Relaxed structures: R-3m BaSiF6(11-20) on Cmcm BaZnOS(110)

3 cells of BaSiF6(11-20) on 2 of BaZnOS(110), with [0001] along [1-10]; the film is strained by −1.3% and −3.2% in the plane and +1.6% along its normal. The learned potential PET-MAD placed the film on the substrate, for up to three pairs of terminations. DFT then relaxed up to 6 Å on each side of the interface, with the rest of the substrate held and the rest of the film rigid, and the same atoms of each slab alone.

The interface (38 Ba, 108 F, 20 O, 20 S, 18 Si and 20 Zn atoms), relaxed in r2SCAN+rVV10:
224
Lattice="0 6.7132 0 -12.1887 0 0 0 0 53.76" pbc="T T F"
S -10.666 3.465 6.888
S -4.572 3.465 6.888
Ba -7.618 2.953 7.469
Ba -1.524 2.953 7.469
Ba -10.665 0.067 8.132
Ba -4.571 0.067 8.132
S -7.62 6.024 8.222
S -1.525 6.024 8.222
Zn -10.666 3.237 9.15
Zn -4.571 3.237 9.15
O -9.127 2.078 9.633
O -6.116 2.082 9.634
O -3.033 2.078 9.633
O -0.022 2.082 9.634
Zn -7.619 0.824 9.956
Zn -1.525 0.824 9.956
S -10.665 5.017 10.707
S -4.571 5.017 10.707
Ba -7.618 3.988 11.081
Ba -1.523 3.988 11.081
Ba -10.666 1.367 11.86
Ba -4.572 1.367 11.86
S -7.62 0.287 12.209
S -1.526 0.287 12.209
Zn -10.665 4.467 12.974
Zn -4.571 4.467 12.974
O -9.142 3.259 13.344
O -6.094 3.259 13.344
O -3.047 3.259 13.344
O 0 3.259 13.344
Zn -7.618 2.05 13.714
Zn -1.524 2.05 13.714
S -10.665 6.209 14.496
S -4.571 6.209 14.496
Ba -7.618 5.146 14.822
Ba -1.524 5.146 14.822
Ba -10.665 2.523 15.625
Ba -4.571 2.523 15.625
S -7.618 1.46 15.951
S -1.524 1.46 15.951
Zn -10.665 5.619 16.733
Zn -4.571 5.619 16.733
O -9.142 4.41 17.104
O -6.094 4.41 17.104
O -3.047 4.41 17.104
O 0 4.41 17.104
Zn -7.618 3.202 17.474
Zn -1.524 3.202 17.474
S -10.665 0.647 18.256
S -4.571 0.647 18.256
Ba -7.618 6.297 18.582
Ba -1.524 6.297 18.582
Ba -10.665 3.675 19.385
Ba -4.571 3.675 19.385
S -7.618 2.611 19.711
S -1.524 2.611 19.711
Zn -4.591 0.015 20.497
Zn -10.653 6.706 20.53
O -0.003 5.547 20.847
O -9.144 5.482 20.855
O -6.08 5.493 20.864
O -3.053 5.581 20.882
Zn -1.534 4.384 21.247
Zn -7.607 4.339 21.323
S -4.516 1.851 21.907
S -10.735 1.721 22.107
Ba -7.634 0.816 22.239
Ba -1.527 0.85 22.291
Ba -10.66 4.589 23.206
Ba -4.575 4.65 23.173
S -1.584 3.772 23.458
S -7.545 3.577 23.621
Zn -4.462 0.912 23.967
O -5.992 6.601 24.032
Zn -10.677 0.791 24.218
O -9.146 6.411 24.169
Zn -7.518 5.637 24.597
O -2.826 0.343 24.654
Zn -1.558 5.628 24.729
O -11.985 6.269 24.87
F -10.476 1.472 26.229
F -2.664 3.191 26.221
F -11.855 3.412 26.205
F -3.991 5.16 26.243
F -7.819 0.88 26.47
F -6.612 5.493 26.476
F -1.811 5.24 27.185
Ba -3.095 0.899 27.367
F -0.413 1.406 27.355
Si -11.246 2.422 27.405
F -9.863 3.413 27.431
Si -3.223 4.233 27.4
Ba -11.261 5.768 27.393
F -5.771 0.782 27.558
Ba -7.245 3.201 27.621
F -4.599 3.243 27.569
Si -7.192 6.596 27.644
F -8.603 5.673 27.656
F -10.563 1.414 28.595
F -2.435 3.325 28.581
F -11.936 3.377 28.598
F -3.762 5.29 28.608
F -7.801 0.894 28.848
F -6.519 5.588 28.809
F -1.818 0.936 29.938
F -4.53 1.182 29.949
F -8.597 3.435 29.943
F -0.473 5.692 29.922
F -5.897 3.164 29.962
F -9.955 5.429 29.969
F -11.943 0.93 31.115
Si -5.191 2.179 31.138
F -3.818 3.167 31.114
Ba -1.128 3.312 31.078
F -10.631 3.452 31.148
Si -9.258 4.436 31.138
F -7.881 5.408 31.13
F -2.504 5.683 31.138
Si -1.133 6.667 31.134
Ba -9.263 1.074 31.164
F -6.565 1.201 31.195
Ba -5.177 5.539 31.157
F -1.793 0.944 32.334
F -4.51 1.204 32.328
F -5.856 3.182 32.334
F -8.573 3.442 32.328
F -9.919 5.42 32.334
F -0.447 5.679 32.328
F -7.894 0.941 33.561
F -10.611 1.203 33.563
F -11.957 3.179 33.561
F -2.485 3.44 33.563
F -3.831 5.416 33.561
F -6.548 5.678 33.563
F -5.858 0.952 34.755
Ba -3.156 1.074 34.757
F -0.457 1.2 34.761
Si -11.281 2.193 34.758
F -9.921 3.19 34.755
Ba -7.219 3.311 34.757
F -4.52 3.438 34.761
Si -3.155 4.431 34.758
F -1.795 5.428 34.755
Ba -11.282 5.549 34.757
F -8.583 5.676 34.761
Si -7.218 6.669 34.758
F -7.887 0.944 35.957
F -10.605 1.204 35.951
F -11.95 3.182 35.957
F -2.479 3.442 35.951
F -3.824 5.42 35.957
F -6.542 5.679 35.951
F -1.799 0.941 37.184
F -4.517 1.203 37.186
F -5.862 3.179 37.184
F -8.58 3.44 37.186
F -9.925 5.416 37.184
F -0.454 5.678 37.186
F -11.953 0.952 38.378
Ba -9.251 1.074 38.379
F -6.551 1.2 38.384
Si -5.187 2.193 38.381
F -3.827 3.19 38.378
Ba -1.125 3.311 38.379
F -10.614 3.438 38.384
Si -9.25 4.431 38.381
F -7.89 5.428 38.378
Ba -5.188 5.549 38.379
F -2.488 5.676 38.384
Si -1.124 6.669 38.381
F -1.793 0.944 39.58
F -4.51 1.204 39.574
F -5.856 3.182 39.58
F -8.573 3.442 39.574
F -9.919 5.42 39.58
F -0.447 5.679 39.574
F -7.894 0.941 40.807
F -10.611 1.203 40.809
F -11.957 3.179 40.807
F -2.485 3.44 40.809
F -3.831 5.416 40.807
F -6.548 5.678 40.809
F -5.847 0.939 42.002
Ba -3.155 1.073 42.042
F -0.465 1.211 42.015
Si -11.28 2.193 41.996
F -9.909 3.176 42.002
Ba -7.218 3.311 42.042
F -4.527 3.449 42.015
Si -3.155 4.431 41.996
F -1.784 5.414 42.002
Ba -11.281 5.549 42.042
F -8.59 5.687 42.015
Si -7.218 6.669 41.996
F -7.89 0.946 43.195
F -10.599 1.207 43.192
F -11.953 3.184 43.195
F -2.474 3.445 43.192
F -3.827 5.421 43.195
F -6.537 5.682 43.192
F -1.785 0.936 44.5
F -4.552 1.198 44.491
F -5.848 3.174 44.5
F -8.615 3.436 44.491
F -9.911 5.412 44.5
F -0.489 5.673 44.491
Ba -9.252 1.066 45.585
Ba -1.126 3.304 45.585
Ba -5.189 5.541 45.585
F -11.899 0.904 45.699
F -6.609 1.232 45.724
Si -5.19 2.186 45.736
F -3.773 3.142 45.699
F -10.672 3.47 45.724
Si -9.253 4.424 45.736
F -7.836 5.379 45.699
F -2.546 5.707 45.724
Si -1.127 6.662 45.736
F -1.74 0.99 46.878
F -4.556 1.145 46.868
F -5.803 3.228 46.878
F -8.619 3.383 46.868
F -9.866 5.466 46.878
F -0.494 5.621 46.868

The strained slab of R-3m BaSiF6(11-20) alone (18 Ba, 108 F and 18 Si atoms), relaxed in r2SCAN+rVV10:
144
Lattice="0 6.7132 0 -12.1887 0 0 0 0 34.56" pbc="T T F"
F -7.852 0.997 6.978
F -10.668 1.151 6.973
F -11.914 3.234 6.976
F -2.542 3.388 6.973
F -3.788 5.473 6.977
F -6.604 5.626 6.974
F -5.809 0.909 8.134
F -0.519 1.238 8.138
Si -11.289 2.192 8.111
F -9.872 3.147 8.135
F -4.582 3.475 8.138
Si -3.164 4.429 8.112
F -1.747 5.385 8.133
F -8.645 5.714 8.139
Si -7.226 6.667 8.112
Ba -3.163 1.072 8.263
Ba -7.226 3.309 8.263
Ba -11.289 5.547 8.263
F -7.872 0.942 9.354
F -10.639 1.204 9.35
F -11.934 3.179 9.355
F -2.514 3.441 9.351
F -3.808 5.417 9.355
F -6.576 5.679 9.351
F -1.81 0.952 10.657
F -4.521 1.213 10.652
F -5.873 3.189 10.657
F -8.584 3.45 10.652
F -9.936 5.427 10.657
F -0.458 5.688 10.652
F -11.948 0.945 11.837
Ba -9.256 1.08 11.806
F -6.566 1.219 11.844
F -3.822 3.183 11.836
Ba -1.13 3.318 11.806
F -10.629 3.456 11.842
F -7.885 5.42 11.836
Ba -5.193 5.556 11.806
F -2.503 5.694 11.844
Si -5.193 2.2 11.853
Si -9.256 4.438 11.852
Si -1.13 6.676 11.852
F -1.8 0.951 13.043
F -4.517 1.211 13.037
F -5.862 3.189 13.043
F -8.58 3.449 13.037
F -9.925 5.426 13.043
F -0.454 5.686 13.037
F -7.9 0.948 14.27
F -10.617 1.209 14.272
F -11.963 3.185 14.27
F -2.492 3.447 14.272
F -3.837 5.423 14.27
F -6.555 5.685 14.272
F -5.865 0.959 15.464
Ba -3.163 1.08 15.465
F -0.463 1.207 15.47
Si -11.288 2.2 15.467
F -9.928 3.197 15.464
Ba -7.226 3.318 15.465
F -4.526 3.445 15.47
Si -3.162 4.438 15.467
F -1.802 5.434 15.464
Ba -11.289 5.556 15.465
F -8.589 5.682 15.47
Si -7.225 6.676 15.467
F -7.894 0.951 16.666
F -10.611 1.211 16.66
F -11.957 3.189 16.666
F -2.485 3.449 16.66
F -3.831 5.426 16.666
F -6.548 5.686 16.66
F -1.806 0.948 17.893
F -4.523 1.209 17.895
F -5.869 3.185 17.893
F -8.586 3.447 17.895
F -9.932 5.423 17.893
F -0.46 5.685 17.895
F -11.959 0.959 19.087
Ba -9.257 1.08 19.088
F -6.558 1.207 19.093
Si -5.193 2.2 19.09
F -3.833 3.197 19.087
Ba -1.131 3.318 19.088
F -10.621 3.445 19.093
Si -9.256 4.438 19.09
F -7.896 5.434 19.087
Ba -5.194 5.556 19.088
F -2.495 5.682 19.093
Si -1.13 6.676 19.09
F -1.8 0.951 20.288
F -4.517 1.211 20.283
F -5.862 3.189 20.288
F -8.58 3.449 20.283
F -9.925 5.426 20.288
F -0.454 5.686 20.283
F -7.9 0.948 21.516
F -10.617 1.209 21.518
F -11.963 3.185 21.516
F -2.492 3.447 21.518
F -3.837 5.423 21.516
F -6.555 5.685 21.518
F -5.853 0.945 22.711
F -0.471 1.218 22.724
Si -11.287 2.2 22.705
F -9.916 3.183 22.711
F -4.534 3.456 22.724
Si -3.161 4.438 22.705
F -1.79 5.421 22.711
F -8.597 5.694 22.724
Si -7.224 6.675 22.705
Ba -3.162 1.08 22.751
Ba -7.225 3.318 22.751
Ba -11.288 5.556 22.751
F -7.896 0.953 23.904
F -10.606 1.213 23.901
F -11.959 3.19 23.904
F -2.48 3.451 23.901
F -3.833 5.428 23.904
F -6.543 5.689 23.901
F -1.792 0.943 25.209
F -4.559 1.204 25.2
F -5.854 3.181 25.209
F -8.621 3.442 25.2
F -9.917 5.418 25.209
F -0.496 5.68 25.2
Ba -9.258 1.073 26.294
Ba -1.133 3.31 26.294
Ba -5.196 5.548 26.294
F -11.905 0.911 26.407
F -6.615 1.239 26.433
Si -5.197 2.193 26.445
F -3.78 3.148 26.407
F -10.678 3.476 26.433
Si -9.259 4.431 26.445
F -7.843 5.386 26.407
F -2.553 5.714 26.433
Si -1.134 6.668 26.445
F -1.746 0.997 27.587
F -4.563 1.152 27.577
F -5.809 3.235 27.587
F -8.626 3.39 27.577
F -9.872 5.473 27.587
F -0.5 5.628 27.577

The interface (38 Ba, 108 F, 20 O, 20 S, 18 Si and 20 Zn atoms), relaxed in r2SCAN+rVV10:
224
Lattice="0 6.7132 0 -12.1887 0 0 0 0 53.76" pbc="T T F"
Zn -10.665 2.069 6.792
Zn -4.571 2.069 6.792
O -9.119 1.114 7.154
O -6.113 1.108 7.157
O -3.025 1.114 7.154
O -0.018 1.108 7.157
Zn -7.619 0.054 7.392
Zn -1.525 0.054 7.392
S -10.666 4.039 7.882
S -4.572 4.039 7.882
Ba -7.618 2.984 8.309
Ba -1.523 2.984 8.309
Ba -10.666 0.135 9.162
Ba -4.572 0.135 9.162
S -7.622 5.845 9.482
S -1.527 5.845 9.482
Zn -10.665 3.32 10.142
Zn -4.571 3.32 10.142
O -9.134 2.145 10.578
O -6.101 2.144 10.578
O -3.04 2.145 10.578
O -0.007 2.144 10.578
Zn -7.618 0.936 10.939
Zn -1.524 0.936 10.939
S -10.665 5.057 11.736
S -4.571 5.057 11.736
Ba -7.618 3.994 12.062
Ba -1.524 3.994 12.062
Ba -10.665 1.372 12.865
Ba -4.571 1.372 12.865
S -7.618 0.308 13.19
S -1.524 0.308 13.19
Zn -10.665 4.467 13.973
Zn -4.571 4.467 13.973
O -9.142 3.259 14.343
O -6.094 3.259 14.343
O -3.047 3.259 14.343
O 0 3.259 14.343
Zn -7.618 2.05 14.713
Zn -1.524 2.05 14.713
S -10.665 6.209 15.495
S -4.571 6.209 15.495
Ba -7.618 5.146 15.821
Ba -1.524 5.146 15.821
Ba -10.665 2.523 16.624
Ba -4.571 2.523 16.624
S -7.618 1.46 16.95
S -1.524 1.46 16.95
Zn -10.665 5.619 17.732
Zn -4.571 5.619 17.732
O -9.142 4.41 18.102
O -6.094 4.41 18.102
O -3.047 4.41 18.102
O 0 4.41 18.102
Zn -7.618 3.202 18.473
Zn -1.524 3.202 18.473
S -4.541 0.682 19.197
S -10.685 0.655 19.276
Ba -7.619 6.335 19.584
Ba -1.517 6.29 19.588
Ba -10.656 3.66 20.34
Ba -4.578 3.65 20.35
S -1.505 2.598 20.714
S -7.63 2.653 20.79
Zn -4.572 0.158 21.428
Zn -10.655 0.087 21.544
O -9.226 5.466 21.681
O -5.98 5.528 21.679
O -0.015 5.55 21.878
O -3.036 5.602 21.865
Zn -7.59 4.577 22.229
Zn -1.536 4.341 22.256
S -4.565 1.728 23.097
Ba -1.561 0.803 23.347
S -10.64 1.456 23.433
Ba -7.54 1.169 23.599
Ba -4.475 4.863 23.9
Ba -10.715 4.67 23.951
S -1.557 3.691 24.455
S -7.54 4.794 24.515
F -2.579 5.863 26.143
F -6.632 0.961 26.311
F -3.842 1.109 26.448
F -10.628 3.462 26.389
F -11.883 5.503 26.489
F -8.041 2.867 26.615
F -1.623 0.998 27.325
F -5.745 2.981 27.352
F -9.763 5.431 27.448
Si -3.056 0.049 27.465
Ba -2.95 3.368 27.483
Ba -11.106 1.13 27.616
Si -7.09 1.954 27.604
Si -11.151 4.482 27.622
Ba -7.123 5.301 27.598
F -4.427 5.732 27.565
F -0.33 3.513 27.769
F -8.431 0.929 27.866
F -2.244 5.711 28.525
F -6.202 1 28.658
F -10.344 3.495 28.742
F -3.539 0.961 28.791
F -7.566 2.939 28.91
F -11.69 5.485 28.858
F -0.36 1.187 29.989
F -1.719 3.166 30.037
F -4.427 3.41 29.99
F -5.777 5.375 30.034
F -8.511 5.624 30.003
F -9.877 0.906 30.053
F -7.754 0.896 31.129
F -11.813 3.148 31.143
F -3.679 5.381 31.134
Ba -5.051 1.047 31.167
Si -1.002 2.174 31.204
Ba -9.102 3.278 31.224
Si -5.06 4.4 31.206
Ba -0.995 5.534 31.193
Si -9.131 6.635 31.207
F -2.364 1.183 31.256
F -6.425 3.413 31.268
F -10.498 5.651 31.28
F -9.763 0.934 32.4
F -0.292 1.194 32.394
F -1.637 3.172 32.4
F -4.355 3.432 32.394
F -5.7 5.41 32.4
F -8.418 5.67 32.394
F -3.675 0.931 33.627
F -6.393 1.193 33.629
F -7.738 3.169 33.627
F -10.455 3.43 33.629
F -11.801 5.406 33.627
F -2.33 5.668 33.629
F -1.64 0.942 34.821
Ba -11.127 1.064 34.822
F -8.427 1.19 34.827
Si -7.063 2.183 34.824
F -5.703 3.18 34.821
Ba -3.001 3.301 34.822
F -0.301 3.428 34.827
Si -11.126 4.421 34.824
F -9.765 5.418 34.821
Ba -7.064 5.539 34.822
F -4.364 5.666 34.827
Si -3 6.659 34.824
F -3.669 0.934 36.022
F -6.386 1.194 36.017
F -7.732 3.172 36.022
F -10.449 3.432 36.017
F -11.795 5.41 36.022
F -2.323 5.67 36.017
F -9.77 0.931 37.25
F -1.644 3.169 37.25
F -5.707 5.406 37.25
F -0.298 1.193 37.252
F -4.361 3.43 37.252
F -8.424 5.668 37.252
F -7.734 0.942 38.444
Ba -5.032 1.064 38.445
F -2.333 1.19 38.45
Si -0.968 2.183 38.447
F -11.797 3.18 38.444
Ba -9.095 3.301 38.445
F -6.396 3.428 38.45
Si -5.031 4.421 38.447
F -3.671 5.418 38.444
Ba -0.969 5.539 38.445
F -10.459 5.666 38.45
Si -9.094 6.659 38.447
F -9.763 0.934 39.645
F -0.292 1.194 39.64
F -1.637 3.172 39.645
F -4.355 3.432 39.64
F -5.7 5.41 39.645
F -8.418 5.67 39.64
F -3.675 0.931 40.873
F -6.393 1.193 40.875
F -7.738 3.169 40.873
F -10.455 3.43 40.875
F -11.801 5.406 40.873
F -2.33 5.668 40.875
F -1.628 0.929 42.068
Ba -11.126 1.064 42.108
F -8.435 1.202 42.081
Si -7.062 2.183 42.062
F -5.691 3.167 42.068
Ba -3 3.301 42.108
F -0.309 3.439 42.081
Si -11.125 4.421 42.062
F -9.754 5.404 42.068
Ba -7.063 5.539 42.108
F -4.372 5.677 42.081
Si -2.999 6.659 42.062
F -3.671 0.936 43.261
F -6.381 1.197 43.258
F -7.734 3.174 43.261
F -10.444 3.435 43.258
F -11.797 5.412 43.261
F -2.318 5.672 43.258
F -9.755 0.926 44.566
F -0.334 1.188 44.557
F -1.63 3.164 44.566
F -4.396 3.426 44.557
F -5.692 5.402 44.566
F -8.459 5.663 44.557
Ba -5.034 1.056 45.651
Ba -9.096 3.294 45.651
Ba -0.971 5.532 45.651
F -7.68 0.894 45.764
F -2.39 1.222 45.79
Si -0.972 2.176 45.802
F -11.743 3.132 45.764
F -6.453 3.46 45.79
Si -5.034 4.414 45.802
F -3.618 5.369 45.764
F -10.516 5.697 45.79
Si -9.097 6.652 45.802
F -9.71 0.981 46.944
F -0.338 1.136 46.934
F -1.584 3.218 46.944
F -4.401 3.373 46.934
F -5.647 5.456 46.944
F -8.464 5.611 46.934

The interface (38 Ba, 108 F, 20 O, 20 S, 18 Si and 20 Zn atoms), relaxed in r2SCAN+rVV10:
224
Lattice="0 6.7132 0 -12.1887 0 0 0 0 53.76" pbc="T T F"
Ba -10.663 0.262 6.576
Ba -4.569 0.262 6.576
S -7.62 5.927 6.594
S -1.526 5.927 6.594
Zn -10.664 3.242 7.911
Zn -4.57 3.242 7.911
O -12.105 2.05 7.989
O -9.228 2.047 7.983
O -6.01 2.05 7.989
O -3.134 2.047 7.983
Zn -7.617 0.891 8.101
Zn -1.523 0.891 8.101
S -10.664 5.123 9.055
S -4.57 5.123 9.055
Ba -7.618 4.001 9.184
Ba -1.523 4.001 9.184
Ba -10.666 1.305 10.329
Ba -4.572 1.305 10.329
S -7.621 0.315 10.469
S -1.527 0.315 10.469
Zn -10.665 4.447 11.305
Zn -4.57 4.447 11.305
O -9.142 3.259 11.644
O -6.094 3.259 11.644
O -3.047 3.259 11.644
O 0 3.259 11.644
Zn -7.618 2.05 12.014
Zn -1.524 2.05 12.014
S -10.665 6.209 12.796
S -4.571 6.209 12.796
Ba -7.618 5.146 13.122
Ba -1.524 5.146 13.122
Ba -10.665 2.523 13.925
Ba -4.571 2.523 13.925
S -7.618 1.46 14.251
S -1.524 1.46 14.251
Zn -10.665 5.619 15.033
Zn -4.571 5.619 15.033
O -9.142 4.41 15.403
O -6.094 4.41 15.403
O -3.047 4.41 15.403
O 0 4.41 15.403
Zn -7.618 3.202 15.773
Zn -1.524 3.202 15.773
S -10.665 0.647 16.556
S -4.571 0.647 16.556
Ba -7.618 6.297 16.881
Ba -1.524 6.297 16.881
Ba -10.665 3.675 17.685
Ba -4.571 3.675 17.685
S -7.618 2.611 18.01
S -1.524 2.611 18.01
Zn -10.665 0.057 18.793
Zn -4.571 0.057 18.793
O -6.097 5.551 19.149
O -3.039 5.566 19.142
O -0.013 5.565 19.143
O -9.132 5.552 19.151
Zn -7.609 4.359 19.521
Zn -1.531 4.38 19.498
S -10.676 1.787 20.324
S -4.569 1.768 20.379
Ba -7.605 0.781 20.48
Ba -1.544 0.806 20.496
Ba -10.661 4.862 21.544
Ba -4.582 4.766 21.666
S -7.607 3.621 21.756
S -1.525 3.742 21.766
Zn -10.641 1.258 22.684
O -9.074 0.037 22.781
O -2.955 0.048 22.82
Zn -4.604 1.104 22.772
O -6.206 6.669 22.773
O -0.077 0.144 22.873
Zn -7.673 5.495 22.884
Zn -1.48 5.621 22.94
S -10.577 3.067 24.069
Ba -1.451 1.97 24.225
Ba -7.692 1.651 24.279
S -4.651 2.683 24.392
F -1.192 3.856 26.492
F -9.422 1.708 26.592
F -12.156 1.768 26.65
F -5.312 6.331 26.571
F -8.154 6.398 26.55
F -3.904 4.368 26.751
F -2.07 1.908 27.603
Ba -4.719 1.994 27.632
Si -8.807 0.684 27.747
F -7.397 1.667 27.738
Si -0.659 2.852 27.733
F -6.133 4.339 27.668
F -10.212 6.432 27.734
Ba -8.814 4.057 27.796
Si -4.739 5.344 27.786
F -11.457 3.807 27.851
Ba -0.702 6.199 27.926
F -3.35 6.344 27.923
F -1.435 3.844 28.877
F -5.514 6.327 28.927
F -8.159 6.411 28.944
F -9.475 1.679 28.951
F -0.106 1.878 29.003
F -4.181 4.356 29.072
F -3.339 1.716 30.212
F -6.081 2.003 30.23
F -7.444 3.966 30.228
F -10.143 4.206 30.232
F -11.49 6.202 30.231
F -1.991 6.432 30.255
Si -2.703 0.728 31.421
Ba -10.834 1.843 31.425
F -8.151 1.986 31.398
Si -6.771 2.966 31.421
Ba -2.741 4.073 31.412
F -0.022 4.223 31.382
Si -10.829 5.197 31.426
F -9.462 6.184 31.436
Ba -6.754 6.33 31.384
F -4.074 6.459 31.394
F -1.328 1.71 31.453
F -5.408 3.955 31.452
F -3.39 1.706 32.616
F -6.107 1.966 32.611
F -7.452 3.944 32.616
F -10.17 4.203 32.611
F -11.515 6.181 32.616
F -2.044 6.441 32.611
F -9.49 1.702 33.844
F -0.019 1.964 33.846
F -1.365 3.94 33.844
F -4.082 4.202 33.846
F -5.428 6.178 33.844
F -8.145 6.44 33.846
Si -8.815 0.717 35.041
F -7.455 1.714 35.038
Ba -4.753 1.835 35.039
F -2.054 1.962 35.044
Si -0.689 2.955 35.041
F -11.518 3.952 35.038
Ba -8.816 4.073 35.039
F -6.116 4.199 35.044
Si -4.752 5.193 35.041
F -3.392 6.189 35.038
Ba -0.69 6.311 35.039
F -10.179 6.437 35.044
F -9.484 1.706 36.239
F -0.013 1.966 36.234
F -1.358 3.944 36.239
F -4.076 4.203 36.234
F -5.421 6.181 36.239
F -8.138 6.441 36.234
F -3.396 1.702 37.467
F -6.113 1.964 37.468
F -7.459 3.94 37.467
F -10.176 4.202 37.468
F -11.522 6.178 37.467
F -2.05 6.44 37.468
Si -2.721 0.717 38.664
F -1.361 1.714 38.661
Ba -10.847 1.835 38.662
F -8.148 1.962 38.666
Si -6.784 2.955 38.664
F -5.423 3.952 38.661
Ba -2.721 4.073 38.662
F -0.022 4.199 38.666
Si -10.846 5.193 38.664
F -9.486 6.189 38.661
Ba -6.784 6.311 38.662
F -4.085 6.437 38.666
F -3.39 1.706 39.862
F -6.107 1.966 39.857
F -7.452 3.944 39.862
F -10.17 4.203 39.857
F -11.515 6.181 39.862
F -2.044 6.441 39.857
F -9.49 1.702 41.09
F -0.019 1.964 41.091
F -1.365 3.94 41.09
F -4.082 4.202 41.091
F -5.428 6.178 41.09
F -8.145 6.44 41.091
Si -8.814 0.717 42.279
F -7.443 1.7 42.285
Ba -4.752 1.835 42.325
F -2.061 1.973 42.298
Si -0.689 2.955 42.279
F -11.506 3.938 42.285
Ba -8.815 4.073 42.325
F -6.124 4.211 42.298
Si -4.751 5.193 42.279
F -3.38 6.176 42.285
Ba -0.689 6.311 42.325
F -10.187 6.448 42.298
F -9.486 1.708 43.478
F -0.007 1.968 43.475
F -1.361 3.945 43.478
F -4.07 4.206 43.475
F -5.424 6.183 43.478
F -8.133 6.444 43.475
F -3.382 1.698 44.783
F -6.149 1.959 44.774
F -7.445 3.935 44.783
F -10.212 4.197 44.774
F -11.508 6.173 44.783
F -2.086 6.435 44.774
Ba -10.849 1.828 45.868
Ba -2.723 4.065 45.868
Ba -6.786 6.303 45.868
Si -2.724 0.71 46.019
F -1.307 1.665 45.981
F -8.206 1.994 46.006
Si -6.787 2.948 46.019
F -5.37 3.903 45.981
F -0.08 4.231 46.006
Si -10.85 5.186 46.019
F -9.433 6.141 45.981
F -4.143 6.469 46.006
F -3.337 1.752 47.161
F -6.153 1.907 47.151
F -7.399 3.99 47.161
F -10.216 4.145 47.151
F -11.462 6.228 47.161
F -2.09 6.383 47.151
